Relaxed surfaces of FeNiSbAs (P21/m)

Miller indices refer to the conventional cell with roughly a = 5.3 Å, b = 3.7 Å, c = 6.5 Å, beta = 90.5°. A slab's termination, or an adsorbate's site, needn't be the most stable one. Unless it was free, the lattice is the bulk crystal's, which may come from another functional.

A (001) slab (4 As, 4 Fe, 4 Ni and 4 Sb atoms), relaxed in r2SCAN:
16
Lattice="3.7149 0 0 0 5.3361 0 0 0 26.1956" pbc="T T F"
Sb 0.929 1.266 7.239
Ni 2.786 2.641 8.445
Fe 2.786 5.33 8.745
As 0.929 3.853 9.187
As 2.786 1.513 10.487
Fe 0.929 0.008 11.155
Ni 0.929 2.672 11.427
Sb 2.786 4.032 12.59
Sb 0.929 1.251 13.606
Ni 2.786 2.611 14.769
Fe 2.786 5.275 15.041
As 0.929 3.77 15.709
As 2.786 1.43 17.009
Fe 0.929 5.289 17.451
Ni 0.929 2.642 17.751
Sb 2.786 4.018 18.957

A (10-2) slab (16 As, 16 Fe, 16 Ni and 16 Sb atoms), relaxed in r2SCAN:
64
Lattice="3.7149 0 0 0 24.8739 0 0 0 24.7406" pbc="T T F"
As 2.786 1.462 7.608
As 2.786 13.899 7.608
As 0.929 4.779 7.843
Sb 2.786 10.796 7.768
As 0.929 17.216 7.843
Sb 2.786 23.233 7.768
Ni 0.929 0.055 8.211
Ni 0.929 12.492 8.211
Ni 2.786 6.212 8.403
Sb 0.929 7.969 8.431
Ni 2.786 18.649 8.403
Sb 0.929 20.406 8.431
Fe 0.929 2.481 8.804
Fe 0.929 14.918 8.804
Fe 2.786 3.949 9.362
Fe 2.786 16.386 9.362
Fe 0.929 10.427 9.816
Fe 0.929 22.864 9.816
As 0.929 0.345 10.491
As 0.929 12.782 10.491
Ni 2.786 1.878 10.855
Sb 2.786 6.355 10.88
Ni 2.786 14.315 10.855
Sb 2.786 18.792 10.88
Ni 0.929 8.113 11.062
Ni 0.929 20.55 11.062
Sb 0.929 3.64 11.321
As 2.786 9.623 11.252
Sb 0.929 16.077 11.321
As 2.786 22.06 11.252
Fe 2.786 11.909 11.919
Fe 2.786 24.346 11.919
Fe 0.929 5.945 12.821
Fe 0.929 18.382 12.821
Sb 2.786 1.776 13.42
Sb 2.786 14.213 13.42
As 0.929 8.231 13.488
As 0.929 20.668 13.488
Ni 2.786 9.74 13.679
Ni 2.786 22.177 13.679
Ni 0.929 3.539 13.885
Sb 0.929 11.498 13.861
Ni 0.929 15.976 13.885
Sb 0.929 23.935 13.861
As 2.786 5.072 14.25
As 2.786 17.509 14.25
Fe 2.786 7.427 14.925
Fe 2.786 19.864 14.925
Fe 0.929 1.468 15.379
Fe 0.929 13.905 15.379
Fe 2.786 2.935 15.936
Fe 2.786 15.372 15.936
Sb 2.786 9.885 16.309
Ni 0.929 11.641 16.337
Sb 2.786 22.322 16.309
Ni 0.929 24.078 16.337
Ni 2.786 5.361 16.53
Ni 2.786 17.798 16.53
As 2.786 0.638 16.898
As 2.786 13.075 16.898
Sb 0.929 7.058 16.973
Sb 0.929 19.495 16.973
As 0.929 3.954 17.133
As 0.929 16.391 17.133

A (110) slab (16 As, 16 Fe, 16 Ni and 16 Sb atoms), relaxed in r2SCAN:
64
Lattice="6.5019 0 0 -0.0864 12.9467 0 0 0 28.0455" pbc="T T F"
As 1.289 1.337 7.737
As 4.74 12.278 7.795
Ni 3.231 0.668 8.791
Ni 2.78 11.183 8.822
Fe 5.715 1.354 8.902
Fe 0.511 12.385 9.042
Sb 0.587 9.832 9.108
Sb 0.322 3.981 9.32
Sb 3.758 3.036 9.403
Sb 3.837 9.022 9.39
Ni 1.506 1.798 10.177
Fe 4.826 11.655 10.182
Ni 1.597 7.983 10.414
Fe 4.688 5.212 10.492
As 2.496 12.415 10.769
As 2.477 5.895 10.878
As 6.065 7.008 11.088
As 6.137 0.601 11.152
Ni 0.544 11.339 11.556
Fe 3.841 1.309 11.662
Ni 0.542 4.865 11.809
Fe 3.839 7.689 11.776
Sb 4.846 10.164 12.378
Sb 1.698 2.714 12.521
Sb 4.84 3.683 12.5
Sb 1.671 9.214 12.537
Fe 2.665 11.635 13.21
Ni 6.004 1.531 13.303
Fe 2.72 5.234 13.274
Ni 5.996 8.037 13.315
As 0.464 5.926 13.947
As 0.402 12.333 13.857
As 4.007 0.489 14.101
As 3.983 7.028 14.191
Ni 4.97 4.884 14.745
Ni 4.891 11.324 14.733
Fe 1.751 1.181 14.774
Fe 1.72 7.726 14.838
Sb 6.133 2.732 15.548
Sb 2.773 3.701 15.526
Sb 2.714 10.147 15.511
Sb 6.041 9.197 15.67
Ni 3.93 1.549 16.239
Fe 0.546 11.672 16.272
Fe 0.631 5.105 16.386
Ni 3.841 8.023 16.492
As 4.836 5.814 16.896
As 4.822 12.353 16.96
As 1.995 0.52 17.169
As 1.889 6.946 17.279
Fe 6.285 1.203 17.556
Ni 2.788 11.378 17.634
Ni 2.965 4.617 17.871
Fe 6.061 7.706 17.866
Sb 0.713 3.379 18.645
Sb 4.15 2.434 18.728
Sb 0.548 10.339 18.658
Sb 3.798 9.529 18.939
Fe 3.874 6.977 19.006
Fe 5.258 5.061 19.146
Ni 1.605 8.178 19.226
Ni 1.241 5.747 19.256
As 3.183 5.079 20.311
As 6.147 7.084 20.253

A (011) slab (16 As, 16 Fe, 16 Ni and 16 Sb atoms), relaxed in r2SCAN:
64
Lattice="5.3361 0 0 -0.1052 14.927 0 0 0 26.0999" pbc="T T F"
Sb 4.052 4.654 7.133
Sb 3.999 12.117 7.133
As 3.795 0.843 7.207
As 3.742 8.306 7.207
Fe 5.293 2.427 8.195
Fe 5.24 9.891 8.195
Ni 2.721 2.715 8.295
Ni 2.68 6.529 8.331
Ni 2.669 10.178 8.295
Ni 2.627 13.992 8.331
Fe 5.21 6.846 8.523
Fe 5.158 14.309 8.523
Sb 1.237 4.62 9.076
Sb 1.184 12.084 9.076
As 1.571 0.894 9.222
As 1.518 8.357 9.222
As 3.77 6.513 10.411
As 3.717 13.977 10.411
Sb 4.032 2.838 10.46
Sb 3.979 10.301 10.46
Fe 0.043 0.631 11.269
Fe -0.01 8.094 11.269
Ni 2.654 0.893 11.44
Ni 2.596 4.718 11.438
Ni 2.601 8.356 11.44
Ni 2.543 12.182 11.438
Fe 5.262 4.98 11.623
Fe 5.209 12.443 11.623
Sb 1.245 2.796 12.477
As 1.463 6.542 12.523
Sb 1.192 10.26 12.477
As 1.41 14.005 12.523
Sb 4.039 0.969 13.623
As 3.768 4.687 13.577
Sb 3.986 8.433 13.623
As 3.716 12.151 13.577
Fe -0.031 6.249 14.477
Fe -0.083 13.712 14.477
Ni 2.63 2.873 14.66
Ni 2.635 6.51 14.662
Ni 2.577 10.336 14.66
Ni 2.582 13.974 14.662
Fe 5.241 3.135 14.831
Fe 5.188 10.598 14.831
Sb 1.251 0.928 15.64
Sb 1.199 8.391 15.64
As 1.461 4.716 15.689
As 1.408 12.179 15.689
As 3.713 2.872 16.878
As 3.66 10.335 16.878
Sb 3.994 6.608 17.024
Sb 3.942 14.072 17.024
Fe 0.021 4.383 17.576
Fe -0.032 11.847 17.576
Ni 2.562 1.051 17.804
Ni 2.551 4.7 17.769
Ni 2.51 8.514 17.804
Ni 2.498 12.164 17.769
Fe -0.009 1.338 17.905
Fe -0.062 8.802 17.905
As 1.489 2.922 18.893
As 1.436 10.386 18.893
Sb 1.179 6.575 18.967
Sb 1.126 14.039 18.967
